Relaxed crystal structures

KSbSe2 (Cc), relaxed in r2SCAN+rVV10:
{"group": "Cc", "cell": {"a": 13.938, "b": 6.487, "c": 6.362, "beta": 112.02}, "sites": [["K", "4a", 0.25, 0.2554, 0.698], ["Sb", "4a", 0.0256, 0.215, -0.0077], ["Se", "4a", -0.0059, 0.1794, 0.5521], ["Se", "4a", 0.2168, 0.2425, 0.1697]]}

KSbSeS (Cc), relaxed in r2SCAN+rVV10:
{"group": "Cc", "cell": {"a": 13.658, "b": 6.278, "c": 6.193, "beta": 110.02}, "sites": [["K", "4a", 0.25, 0.2542, 0.698], ["Sb", "4a", 0.0256, 0.2224, 0.0133], ["Se", "4a", -0.0078, 0.1877, 0.563], ["S", "4a", 0.2078, 0.2438, 0.1657]]}

NaSbSeS (Cc), relaxed in r2SCAN+rVV10:
{"group": "Cc", "cell": {"a": 13.1, "b": 5.979, "c": 5.862, "beta": 114.12}, "sites": [["Na", "4a", 0.25, 0.2572, 0.698], ["Sb", "4a", 0.0247, 0.2221, 0.0133], ["S", "4a", -0.0035, 0.189, 0.4163], ["Se", "4a", 0.2337, 0.2419, 0.1827]]}

KSbSeS (P1), relaxed in r2SCAN+rVV10:
{"group": "P1", "cell": {"a": 6.718, "b": 6.248, "c": 6.155, "alpha": 86.27, "beta": 105.03, "gamma": 75.04}, "sites": [["K", "1a", 0.513, 0.083, 0.683], ["K", "1a", 0.5378, 0.5707, 0.1952], ["Sb", "1a", 0.0453, 0.1811, 0.0189], ["Sb", "1a", 0.0607, 0.7347, 0.5391], ["Se", "1a", 0.9761, 0.1706, 0.5677], ["Se", "1a", 0.9901, 0.7792, 0.0879], ["S", "1a", 0.4174, 0.104, 0.1533], ["S", "1a", 0.4364, 0.6095, 0.6643]]}

RbSbTeSe (P1), relaxed in r2SCAN+rVV10:
{"group": "P1", "cell": {"a": 7.229, "b": 6.66, "c": 6.61, "alpha": 88.2, "beta": 105.04, "gamma": 75.77}, "sites": [["Rb", "1a", 0.513, 0.083, 0.683], ["Rb", "1a", 0.5414, 0.5664, 0.1866], ["Sb", "1a", 0.0502, 0.1656, 0.0219], ["Sb", "1a", 0.0634, 0.7276, 0.5308], ["Te", "1a", 0.9731, 0.1706, 0.5667], ["Te", "1a", 0.9867, 0.7592, 0.0776], ["Se", "1a", 0.4137, 0.0979, 0.1528], ["Se", "1a", 0.4299, 0.6097, 0.6535]]}

KNaSb2Se2S2 (P1), relaxed in r2SCAN+rVV10:
{"group": "P1", "cell": {"a": 7.24, "b": 6.031, "c": 6.125, "alpha": 89.89, "beta": 109.28, "gamma": 66.77}, "sites": [["K", "1a", 0.54, 0.078, 0.69], ["Na", "1a", 0.5135, 0.596, 0.1799], ["Sb", "1a", 0.091, 0.282, 0.0301], ["Sb", "1a", 0.0811, 0.7833, 0.4822], ["Se", "1a", 1.0007, 0.3834, 0.4152], ["Se", "1a", 1.038, 0.8655, 0.04], ["S", "1a", 0.4692, 0.1208, 0.1658], ["S", "1a", 0.4588, 0.6154, 0.658]]}

KNaSb2Se4 (P1), relaxed in r2SCAN+rVV10:
{"group": "P1", "cell": {"a": 7.272, "b": 6.182, "c": 6.294, "alpha": 89.98, "beta": 110.04, "gamma": 67.5}, "sites": [["K", "1a", 0.541, 0.077, 0.697], ["Na", "1a", 0.5155, 0.5946, 0.1859], ["Sb", "1a", 0.0858, 0.2649, 0.0404], ["Sb", "1a", 0.0798, 0.7658, 0.48], ["Se", "1a", 0.0018, 0.3746, 0.4148], ["Se", "1a", 0.0394, 0.855, 0.0516], ["Se", "1a", 0.4832, 0.1119, 0.1766], ["Se", "1a", 0.4774, 0.6044, 0.6698]]}

SbAsSe3 (C2), relaxed in r2SCAN+rVV10:
{"group": "C2", "cell": {"a": 12.298, "b": 4.296, "c": 12.625, "beta": 123.73}, "sites": [["Sb", "4c", 0.1702, 0.862, 0.8419], ["As", "4c", 0.1906, 0.792, 0.578], ["Se", "4c", 0.1026, 0.4514, 0.9491], ["Se", "4c", 0.1073, 0.4298, 0.3994], ["Se", "4c", 0.2926, 0.4783, 0.7682]]}

KNaSb2Se4 (P2/c), relaxed in r2SCAN+rVV10:
{"group": "P2/n", "cell": {"a": 8.575, "b": 9.015, "c": 7.172, "beta": 122.41}, "sites": [["K", "2f", 0.75, 0.8945, 0.25], ["Na", "2e", 0.75, 0.6061, 0.75], ["Sb", "2f", 0.75, 0.3579, 0.25], ["Sb", "2e", 0.75, 0.1684, 0.75], ["Se", "4g", 0.9755, 0.1781, 0.2264], ["Se", "4g", 0.9704, 0.3543, 0.7314]]}

KNaSb2Se4 (P-1), relaxed in r2SCAN+rVV10:
{"group": "P-1", "cell": {"a": 6.23, "b": 6.281, "c": 12.07, "alpha": 97.33, "beta": 95.33, "gamma": 100.01}, "sites": [["K", "2i", 0.0482, 0.3195, 0.1492], ["Na", "2i", 0.4789, 0.77, 0.6058], ["Sb", "2i", 0.0748, 0.2126, 0.6385], ["Sb", "2i", 0.5005, 0.7728, 0.0949], ["Se", "2i", 0.0247, 0.2091, 0.4004], ["Se", "2i", 0.087, 0.2142, 0.8797], ["Se", "2i", 0.4826, 0.8135, 0.8631], ["Se", "2i", 0.4982, 0.2675, 0.6526]]}

KNaSb2Se4 (P1), relaxed in r2SCAN+rVV10:
{"group": "P1", "cell": {"a": 7.555, "b": 8.73, "c": 8.803, "alpha": 89.38, "beta": 123.55, "gamma": 92.28}, "sites": [["K", "1a", 0.541, 0.387, 0.31], ["K", "1a", 0.5385, 0.8823, 0.3035], ["Na", "1a", 0.5346, 0.3792, 0.8018], ["Na", "1a", 0.5318, 0.8895, 0.8094], ["Sb", "1a", 0.0883, 0.1262, 0.8658], ["Sb", "1a", 0.1214, 0.6258, 0.3858], ["Sb", "1a", 0.1084, 0.599, 0.8407], ["Sb", "1a", 0.0997, 0.0969, 0.3494], ["Se", "1a", 0.025, 0.3713, 0.0041], ["Se", "1a", 0.0482, 0.8652, 0.524], ["Se", "1a", 0.0516, 0.4192, 0.5754], ["Se", "1a", 0.0227, 0.9265, 0.0666], ["Se", "1a", 0.4825, 0.1362, 0.0176], ["Se", "1a", 0.518, 0.6384, 0.571], ["Se", "1a", 0.5045, 0.6283, 0.0204], ["Se", "1a", 0.4948, 0.1292, 0.5485]]}
